Relaxed surfaces of C4B22Si3 (P1)

Miller indices refer to the conventional cell with roughly a = 5.8 Å, b = 5.8 Å, c = 10.7 Å, alpha = 123.7°, beta = 122.6°, gamma = 60.6°. A slab's termination, or an adsorbate's site, needn't be the most stable one. Unless it was free, the lattice is the bulk crystal's, which may come from another functional.

A (10-1) slab (66 B, 12 C and 9 Si atoms), relaxed in r2SCAN with the first 29 atoms held:
87
Lattice="5.7674 0 0 2.5901 8.4206 0 0 0 27.0828" pbc="T T F"
B 1.425 1.538 11.809
C 4.169 1.627 11.764
B 2.803 2.635 11.838
B 2.839 5.56 11.766
B 3.8 0.007 11.919
B 4.53 8.244 11.979
C 5.663 4.452 12.053
Si 5.664 2.541 12.451
B 4.311 5.105 12.746
B 3.782 6.874 12.744
Si 7.515 7.019 12.655
B 2.806 1.146 12.844
B 2.807 4.085 12.765
B 7.032 5.016 12.753
B 5.674 2.16 14.33
B 1.881 4.404 14.336
B 3.72 4.41 14.332
B 4.286 6.098 14.301
B 2.818 7.063 14.332
B 7.065 6.047 14.362
C 2.809 1.13 14.513
B 5.521 8.087 14.757
C 5.686 6.649 15.018
Si 5.752 0.351 15.162
B 4.201 1.645 15.249
B 1.444 1.745 15.213
B 4.753 3.343 15.188
B 6.58 3.373 15.174
B 2.786 5.599 15.319
B 3.333 7.465 6.885
C 1.051 0.592 6.962
B 5.716 4.462 7.218
B 7.498 7.125 7.236
B 4.312 0.312 7.262
Si 2.693 1.43 7.295
B 5.629 1.473 7.313
C 2.768 3.287 7.447
Si 4.572 6.044 7.588
B 6.698 5.765 7.842
B 1.444 3.984 7.938
B 4.108 3.958 7.914
B 5.665 2.99 7.983
B 8.311 8.405 8.176
B 2.889 1.089 9.356
B 4.16 5.038 9.428
B 7.174 5.032 9.444
B 5.684 6.008 9.367
B 6.604 3.341 9.505
B 4.757 3.379 9.5
B 2.633 7.047 9.736
C 5.728 0.093 9.792
C 2.797 5.609 10.117
Si 5.498 7.706 10.248
B 1.904 2.263 10.274
B 3.711 2.323 10.28
B 1.364 0.575 10.367
B 4.369 0.699 10.353
B 5.674 4.579 10.412
C 1.255 2.684 16.677
B 5.662 3.679 16.725
B 5.699 6.647 16.67
B 0.903 1.05 16.813
B 4.281 2.589 16.758
B 4.804 0.877 16.88
C 2.78 5.523 16.939
Si 2.725 3.648 17.376
B 5.692 5.136 17.586
B 4.157 6.079 17.622
B 7.191 6.181 17.575
B 6.654 7.937 17.632
Si 4.618 8.105 17.649
B 5.691 2.174 17.738
B 6.673 5.367 19.103
B 7.238 7.122 19.143
B 4.8 5.351 19.172
B 2.922 2.906 19.35
B 4.171 7.01 19.288
B 5.733 8.134 19.331
C 5.777 2.051 19.36
B 2.021 4.199 19.562
B 5.906 0.609 19.739
B 3.822 4.177 19.802
B 5.736 6.561 19.829
C 2.825 7.626 19.76
B 1.408 2.497 19.918
B 4.441 2.619 20.05
Si 2.965 1.314 20.591

A (01-1) slab (66 B, 12 C and 9 Si atoms), relaxed in r2SCAN with the first 29 atoms held:
87
Lattice="5.7702 0 0 -2.8246 8.3449 0 0 0 27.3274" pbc="T T F"
B 3.832 0.274 11.848
B -1.392 7.005 11.822
C 1.355 6.987 11.806
B -0.005 5.969 11.906
Si 1.846 0.602 11.999
B 0.035 3.134 11.976
C 2.858 4.181 12.214
Si 2.846 6.105 12.543
Si 4.755 1.658 12.859
B 1.502 3.62 12.948
B 4.232 3.652 12.929
B -0.001 4.599 12.921
B 0.041 7.432 12.86
B 0.948 1.946 13.024
B 2.871 6.652 14.401
B -0.937 4.316 14.493
B 0.906 4.329 14.497
C 0.008 7.617 14.501
B 0.039 1.53 14.603
B 1.469 2.641 14.552
B 4.272 2.628 14.573
B 2.832 0.712 14.885
B -1.409 7.123 15.233
B 1.416 7.142 15.235
B 2.955 8.25 15.221
C 2.872 2.124 15.29
B 1.948 5.437 15.287
B 3.778 5.424 15.281
B -0.023 3.13 15.522
B 0.754 0.903 6.924
Si 4.604 1.302 6.93
C -1.866 7.705 7.011
Si -0.257 6.765 7.256
B 2.847 3.936 7.371
B 2.662 6.864 7.355
C -0.104 5.012 7.512
B 1.259 7.863 7.641
Si 1.789 2.347 7.812
B 1.243 4.432 8.046
B 3.822 2.719 8.064
B -1.427 4.42 8.079
B 2.8 5.4 8.082
B 5.648 0.015 8.175
B 0.171 7.545 9.342
B 2.905 2.33 9.632
B 1.359 3.398 9.611
B 4.334 3.449 9.627
B 1.935 5.089 9.618
B 3.773 5.138 9.605
C 0.005 0.127 9.769
B -0.045 1.572 9.987
B 2.94 0.732 10.291
B 0.923 6.241 10.333
B -0.895 6.276 10.29
B -1.377 7.968 10.269
C -0.037 2.977 10.36
B 1.554 7.939 10.365
B 2.859 3.919 10.573
B 2.854 5.169 16.833
C -1.558 6.159 16.8
B 1.452 6.17 16.838
B -1.902 7.8 16.81
B 2.882 2.299 16.893
Si 1.881 8.125 16.962
C -0.046 3.325 17.111
Si -0.091 5.175 17.531
Si 1.826 0.853 17.834
B 1.337 2.838 17.803
B 4.361 2.788 17.79
B 2.869 3.79 17.753
B 2.918 6.622 17.84
B 3.79 1.148 17.927
B 1.971 3.629 19.326
B 3.812 3.632 19.274
B 4.402 1.916 19.403
B 1.346 1.943 19.486
C 2.935 6.914 19.498
B 2.914 0.827 19.559
B 0.035 6.107 19.645
B -0.784 4.742 19.652
B 0.863 4.746 19.808
B 5.736 0.011 19.907
C -0.018 1.407 20
B -1.386 6.7 20.042
B 2.89 2.431 20.054
B 1.484 6.633 20.062
B 0.071 7.626 20.231

A (11-1) slab (66 B, 12 C and 9 Si atoms), relaxed in r2SCAN with the first 29 atoms held:
87
Lattice="5.8026 0 0 2.6696 8.4373 0 0 0 27.0116" pbc="T T F"
B 2.87 1.27 11.724
B 6.944 5.785 11.832
B 2.63 4.827 11.907
B 4.148 5.857 11.899
B 3.567 7.504 11.869
B 7.521 7.486 11.868
C 5.785 2.334 12.09
B 5.66 3.784 12.295
C 5.537 5.246 12.552
B 1.955 0.086 12.735
B 3.806 0.107 12.734
Si 2.83 3.071 12.727
C 2.652 6.313 12.667
B 1.34 1.717 12.777
B 4.397 1.786 12.799
B 5.522 5.23 14.209
B 1.36 0.717 14.304
B 4.391 0.775 14.319
B 5.55 8.181 14.286
B 1.943 2.383 14.37
B 3.804 2.522 14.435
Si 2.655 6.663 14.517
C 5.775 0.128 14.952
Si 6.61 3.758 15.068
B 4.577 3.895 15.171
B 4.148 5.641 15.208
B 6.944 5.717 15.217
B 5.541 6.724 15.189
B 2.884 1.216 15.287
B 5.529 5.976 6.838
B 4.03 6.702 6.927
B 7.001 6.736 6.886
B 6.817 8.312 7.213
B 5.805 2.407 7.271
B 2.815 4.828 7.313
B 4.34 8.287 7.269
C 2.912 3.42 7.409
C 2.594 6.247 7.657
Si 5.761 4.292 7.843
C 5.6 7.521 7.783
B 0.925 1.183 7.92
B 4.893 1.157 7.91
B 4.238 2.798 7.939
B 1.557 2.889 7.992
B 2.596 6.328 9.303
B 5.79 0.831 9.475
B 4.273 1.807 9.476
B 1.51 1.865 9.499
B 4.867 3.484 9.502
B 6.711 3.625 9.581
Si 5.56 7.793 9.656
C 2.888 1.232 10.108
Si 3.692 4.858 10.166
B 1.674 4.997 10.306
B 7.047 6.737 10.34
B 4.044 6.813 10.338
B 2.638 7.803 10.328
B 5.796 2.325 10.429
B 5.755 0.216 16.58
B 4.036 4.683 16.673
B 4.62 6.378 16.73
B 6.444 6.41 16.73
B 5.532 3.744 16.788
B 7.043 4.774 16.762
C 2.853 1.263 16.947
B 2.749 2.714 17.32
C 2.639 4.168 17.283
B 3.562 7.453 17.512
B 7.496 7.459 17.517
B 1.473 0.702 17.613
B 4.192 0.665 17.619
Si 5.692 2.007 17.639
C 5.566 5.214 17.601
B 2.695 3.949 18.919
B 2.625 7.031 18.989
B 4.173 8.068 19.102
B 6.897 8.063 19.102
B 4.773 1.33 19.311
B 0.9 1.403 19.297
C 5.542 7.4 19.512
B 2.573 5.519 19.634
Si 5.556 5.518 19.6
B 5.776 0.073 19.78
B 1.707 2.73 19.931
B 1.461 4.375 20.089
B 3.853 4.58 20.166
Si 3.619 2.651 20.291
